Relaxed structures: R-3c Al2O3(11-23) on R-3m RbDyO2(10-14)

2 cells of Al2O3(11-23) on 3 of RbDyO2(10-14), with [3-2-1-1] along [3-2-1-1]; the film is strained by +1.8% and −4.1% in the plane and +0.9% along its normal. The learned potential PET-MAD placed the film on the substrate, for up to three pairs of terminations. DFT then relaxed up to 6 Å on each side of the interface, with the rest of the substrate held and the rest of the film rigid, and the same atoms of each slab alone.

The interface (64 Al, 24 Dy, 144 O and 24 Rb atoms), relaxed in r2SCAN+rVV10:
256
Lattice="3.4664 7.6131 0 -6.9329 7.6131 0 0 0 50.4" pbc="T T F"
Rb -1.725 4.134 7.177
Rb 1.741 4.134 7.177
Rb -1.725 11.747 7.177
O -3.47 6.509 7.465
O -0.004 6.509 7.465
O -3.47 14.122 7.465
Dy -5.202 7.896 7.726
Dy -1.736 7.896 7.726
Dy 1.731 7.896 7.726
O -0.003 1.851 7.833
O -3.469 9.465 7.833
O -0.003 9.465 7.833
O -5.201 8.079 9.902
O -1.735 8.079 9.902
O 1.732 8.079 9.902
Dy -0.001 2.004 10.109
Rb -3.463 5.701 10.114
Rb 0.003 5.701 10.114
Dy -3.468 9.617 10.109
Dy -0.001 9.617 10.109
Rb -3.463 13.315 10.114
O -1.735 3.46 10.394
O -5.201 11.073 10.394
O -1.735 11.073 10.394
O 0 2.028 12.447
O -3.466 9.642 12.447
O 0 9.642 12.447
Dy -1.733 3.528 12.697
Rb -5.2 7.335 12.697
Rb -1.733 7.335 12.697
Rb 1.733 7.335 12.697
Dy -5.2 11.141 12.697
Dy -1.733 11.141 12.697
O -3.466 5.027 12.946
O 0 5.027 12.946
O -3.466 12.64 12.946
O -1.733 3.607 15.001
O -5.2 11.22 15.001
O -1.733 11.22 15.001
Rb 0 1.3 15.25
Dy -3.466 5.106 15.25
Dy 0 5.106 15.25
Rb -3.466 8.913 15.25
Rb 0 8.913 15.25
Dy -3.466 12.719 15.25
O -5.2 6.606 15.5
O -1.733 6.606 15.5
O 1.733 6.606 15.5
O -3.466 5.185 17.554
O 0 5.185 17.554
O -3.466 12.798 17.554
Rb -1.733 2.878 17.804
Dy -5.2 6.685 17.804
Dy -1.733 6.685 17.804
Dy 1.733 6.685 17.804
Rb -5.2 10.491 17.804
Rb -1.733 10.491 17.804
O 0 0.571 18.053
O -3.466 8.184 18.053
O 0 8.184 18.053
O -5.2 6.764 20.108
O -1.733 6.763 20.108
O 1.733 6.763 20.108
Dy 0 0.65 20.358
Rb -3.466 4.456 20.358
Rb 0 4.456 20.358
Dy -3.466 8.263 20.358
Dy 0 8.263 20.358
Rb -3.466 12.069 20.358
O -1.733 2.149 20.607
O -5.2 9.762 20.607
O -1.733 9.762 20.607
O -0.002 0.73 22.647
O -0.006 8.323 22.641
O -3.462 8.34 22.657
Rb -1.788 6.004 22.776
Dy -1.768 2.209 22.934
Dy -5.207 9.823 22.898
Dy -1.708 9.804 22.907
Rb 1.776 6.075 22.985
O -0.002 3.736 23.121
Rb -5.207 5.975 23.064
O -3.383 11.276 23.318
O -0.078 11.272 23.272
O -5.269 9.989 25.082
O -1.712 2.31 25.163
O -1.729 5.252 25.226
Dy -0.091 3.81 25.314
Rb -0.117 7.481 25.461
Rb -3.607 7.648 25.477
O -1.667 9.732 25.602
Dy -3.497 11.275 25.573
Dy -3.287 3.911 25.677
Rb -6.799 7.718 25.652
O 1.817 5.26 25.767
O -1.813 12.781 25.875
Al 1.896 5.77 27.435
Al -1.57 9.627 27.38
O 1.1 7.301 27.815
O -2.482 11.079 27.797
Al -1.828 12.866 27.833
O -1.284 3.256 27.94
O -3.492 4.906 27.859
O -0.056 1.148 28.01
O -1.367 6.061 28.037
O -4.752 7.056 27.977
O -4.842 9.88 28.007
Al -3.027 6.696 28.245
O -2.529 8.45 28.221
O -0.033 9.669 28.157
O -3.51 13.467 28.194
Al 0.441 2.903 28.289
Al 1.673 9.006 28.257
O 0.904 4.676 28.362
Al -2.007 4.547 29.01
Al -5.485 8.323 29.018
Al -0.013 6.432 29.095
Al -3.504 10.253 29.101
O 0.522 2.717 30.04
O -2.941 6.5 30
O -0.578 7.849 30.103
O 1.577 9.018 30.085
Al -0.173 9.771 30.08
O -4.058 11.643 30.126
O -1.878 12.792 30.064
Al -3.576 13.553 30.053
O -0.653 5.074 30.306
O 1.514 6.272 30.286
O -4.11 8.859 30.269
O -1.975 10.055 30.262
O -3.034 3.841 30.398
Al 1.111 4.38 30.387
O -6.505 7.652 30.425
Al -2.354 8.156 30.373
Al -0.427 1.717 31.15
Al -3.918 5.522 31.118
Al -2.597 11.51 31.343
Al 0.868 7.68 31.358
O -0.003 9.371 31.997
O -3.463 13.175 32.007
O -1.109 3.131 32.194
O 1.024 4.351 32.204
Al -0.739 5.088 32.183
O -4.569 6.947 32.187
O -2.437 8.154 32.191
Al -4.2 8.895 32.176
Al -2.881 3.44 32.409
O -2.497 5.395 32.412
Al -6.348 7.247 32.409
O 2.3 8.014 32.422
O -5.964 9.202 32.412
O -1.166 11.821 32.422
O -0.141 6.786 32.59
O -3.607 10.593 32.59
Al -0.992 8.467 33.245
Al -4.459 12.274 33.245
Al 0.323 2.999 33.449
Al -3.143 6.806 33.449
O -0.529 4.681 34.104
O -3.996 8.487 34.104
O -2.969 3.451 34.272
O 1.828 6.072 34.283
O -6.436 7.258 34.272
Al 2.213 8.027 34.285
O -1.638 9.879 34.283
Al -1.253 11.833 34.285
Al 0.048 6.375 34.509
O -1.703 7.142 34.522
O 0.432 8.33 34.512
Al -3.418 10.181 34.509
O -5.169 10.949 34.522
O -3.034 12.136 34.512
O -0.677 2.108 34.69
O -4.144 5.914 34.69
Al -1.529 3.789 35.345
Al -4.996 7.595 35.345
Al -0.213 9.741 35.549
Al -3.68 13.547 35.549
O 2.4 7.616 36.203
O -1.066 11.422 36.203
O -2.175 5.2 36.383
O -0.04 6.386 36.372
Al -1.79 7.155 36.385
O -5.642 9.007 36.383
O -3.506 10.192 36.372
Al -5.257 10.961 36.385
Al -0.488 1.696 36.609
O -2.239 2.464 36.622
O -0.104 3.651 36.611
Al -3.955 5.503 36.609
O -5.706 6.27 36.622
O -3.571 7.458 36.611
O 2.252 5.042 36.79
O -1.214 8.849 36.79
Al 1.401 6.723 37.445
Al -2.066 10.53 37.445
Al -0.75 5.062 37.649
Al -4.216 8.869 37.649
O -1.603 6.744 38.303
O -5.069 10.55 38.303
O -0.576 1.707 38.472
O -4.043 5.514 38.472
O 0.755 8.135 38.483
Al 1.14 10.089 38.485
O -2.712 11.941 38.483
Al -2.327 13.896 38.485
O 0.69 5.399 38.721
O 2.825 6.586 38.711
Al -1.025 8.437 38.708
O -2.776 9.205 38.721
O -0.641 10.392 38.711
Al -4.491 12.244 38.708
O -1.735 4.157 38.878
O -5.202 7.964 38.878
Al 0.844 2.062 39.547
Al -2.622 5.869 39.547
Al 2.126 8.002 39.774
Al -1.341 11.808 39.774
O 1.299 9.691 40.461
O -2.168 13.498 40.461
Al 0.658 5.379 40.551
O -1.084 8.458 40.622
Al -2.808 9.185 40.551
O -4.551 12.264 40.622
O 0.229 3.476 40.666
Al -1.597 3.778 40.735
O -3.237 7.282 40.666
Al -5.064 7.585 40.735
O 0.143 0.754 40.769
O -3.323 4.56 40.769
O -1.135 5.692 40.758
O -4.601 9.499 40.758
O 1.225 7.016 40.937
O -2.241 10.823 40.937
Al -1.585 7.076 41.821
Al -5.052 10.883 41.821
Al 0.334 9.048 41.979
Al -3.132 12.855 41.979
Al 0.04 0.728 42.621
O -1.744 3.877 42.593
Al -3.426 4.534 42.621
O -5.21 7.684 42.593
O 0.794 5.094 42.709
O -2.673 8.9 42.709
Al 1.319 6.854 42.765
Al -2.147 10.661 42.765
O -0.319 7.534 42.917
O -0.419 10.361 42.891
O -3.785 11.34 42.917
O -3.885 14.168 42.891
O 1.821 8.656 42.961
O -1.645 12.463 42.961
O 0.735 2.392 43.092
O -2.732 6.199 43.092
Al -0.202 3.807 43.182
Al -3.669 7.614 43.182

The strained slab of R-3c Al2O3(11-23) alone (64 Al and 96 O atoms), relaxed in r2SCAN+rVV10:
160
Lattice="3.4664 7.6131 0 -6.9329 7.6131 0 0 0 28.8" pbc="T T F"
Al 1.922 5.923 6.668
O 0.983 7.335 6.748
Al -1.544 9.729 6.668
O -2.484 11.142 6.748
O -0.103 1.071 6.889
O -3.569 4.877 6.889
O -1.431 6.007 6.93
O -4.897 9.813 6.93
O -1.327 3.176 6.959
O -4.794 6.983 6.959
Al 0.399 2.874 7.086
Al -3.067 6.681 7.086
O 0.921 4.644 7.156
O -2.546 8.45 7.156
Al 1.677 9.002 7.226
Al -1.79 12.809 7.226
O -0.005 9.655 7.255
O -3.472 13.462 7.255
Al -2.081 4.491 7.871
Al -5.548 8.298 7.871
Al -0.158 6.453 8.022
Al -3.625 10.259 8.022
O 0.496 2.706 8.914
O -2.97 6.512 8.915
O -0.613 7.836 9.088
O 1.576 8.967 9.075
Al -0.15 9.751 9.109
O -4.08 11.643 9.088
O -1.891 12.773 9.075
Al -3.617 13.558 9.109
O -0.665 5.069 9.219
O 1.487 6.248 9.178
O -4.132 8.876 9.219
O -1.979 10.055 9.178
Al 1.064 4.345 9.299
Al -2.402 8.152 9.299
O -3.043 3.838 9.387
O -6.51 7.644 9.387
Al -0.412 1.721 10.077
Al -3.878 5.527 10.077
Al 0.871 7.658 10.302
Al -2.596 11.464 10.302
O -0.011 9.372 10.967
O -3.478 13.178 10.967
O -1.108 3.133 11.141
O 1.02 4.352 11.137
Al -0.742 5.084 11.115
O -4.575 6.939 11.141
O -2.447 8.159 11.137
Al -4.209 8.891 11.115
Al -2.887 3.44 11.363
O -2.503 5.395 11.366
Al -6.353 7.246 11.363
O 2.295 8.014 11.376
O -5.969 9.201 11.366
O -1.171 11.82 11.376
O -0.146 6.786 11.544
O -3.612 10.592 11.544
Al -0.998 8.467 12.199
Al -4.464 12.273 12.199
Al 0.318 2.999 12.403
Al -3.148 6.806 12.403
O -0.535 4.68 13.057
O -4.001 8.487 13.057
O -2.975 3.451 13.226
O 1.823 6.072 13.237
O -6.441 7.257 13.226
Al 2.208 8.026 13.239
O -1.644 9.878 13.237
Al -1.259 11.833 13.239
Al 0.043 6.374 13.463
O -1.708 7.142 13.476
O 0.427 8.329 13.466
Al -3.423 10.181 13.463
O -5.175 10.948 13.476
O -3.039 12.136 13.466
O -0.683 2.107 13.644
O -4.149 5.914 13.644
Al -1.534 3.788 14.299
Al -5.001 7.595 14.299
Al -0.219 9.74 14.503
Al -3.685 13.547 14.503
O 2.395 7.615 15.157
O -1.072 11.422 15.157
O -2.18 5.2 15.337
O -0.045 6.385 15.326
Al -1.796 7.154 15.339
O -5.647 9.006 15.337
O -3.511 10.192 15.326
Al -5.262 10.961 15.339
Al -0.494 1.696 15.562
O -0.11 3.651 15.565
Al -3.96 5.502 15.562
O -3.576 7.457 15.565
O 1.222 10.077 15.575
O -2.245 13.883 15.575
O 2.247 5.042 15.744
O -1.219 8.848 15.744
Al 1.395 6.723 16.398
Al -2.071 10.53 16.398
Al -0.755 5.062 16.603
Al -4.222 8.868 16.603
O -1.608 6.743 17.257
O -5.075 10.55 17.257
O -0.582 1.707 17.426
O -4.048 5.513 17.426
O 0.749 8.134 17.436
Al 1.134 10.089 17.439
O -2.717 11.941 17.436
Al -2.332 13.895 17.439
O 0.685 5.398 17.675
O 2.82 6.586 17.665
Al -1.03 8.437 17.662
O -2.781 9.205 17.675
O -0.646 10.392 17.665
Al -4.497 12.243 17.662
O -1.74 4.157 17.832
O -5.207 7.963 17.832
Al 0.839 2.062 18.501
Al -2.628 5.869 18.501
Al 2.12 8.001 18.727
Al -1.346 11.808 18.727
O 1.294 9.691 19.414
O -2.173 13.498 19.414
Al 0.653 5.379 19.505
Al -2.813 9.185 19.505
O 0.224 3.475 19.62
O -3.242 7.282 19.62
O -1.089 8.457 19.576
O -4.556 12.264 19.576
O 0.138 0.754 19.723
Al -1.603 3.778 19.689
O -3.329 4.56 19.723
O -1.14 5.692 19.712
Al -5.069 7.584 19.689
O -4.606 9.498 19.712
O 1.22 7.016 19.89
O -2.247 10.822 19.89
Al -1.591 7.076 20.775
Al -5.057 10.883 20.775
Al 0.329 9.048 20.933
Al -3.138 12.854 20.933
O -1.749 3.877 21.547
O -5.216 7.683 21.547
Al 0.035 0.727 21.574
Al -3.431 4.534 21.574
O 0.789 5.093 21.662
Al 1.314 6.854 21.718
O -2.678 8.9 21.662
Al -2.153 10.66 21.718
O -0.424 10.361 21.845
O -3.89 14.167 21.845
O -0.324 7.533 21.871
O 1.816 8.656 21.915
O -3.791 11.34 21.871
O -1.651 12.463 21.915
O 0.73 2.392 22.046
O -2.737 6.199 22.046
Al -0.208 3.807 22.136
Al -3.674 7.613 22.136
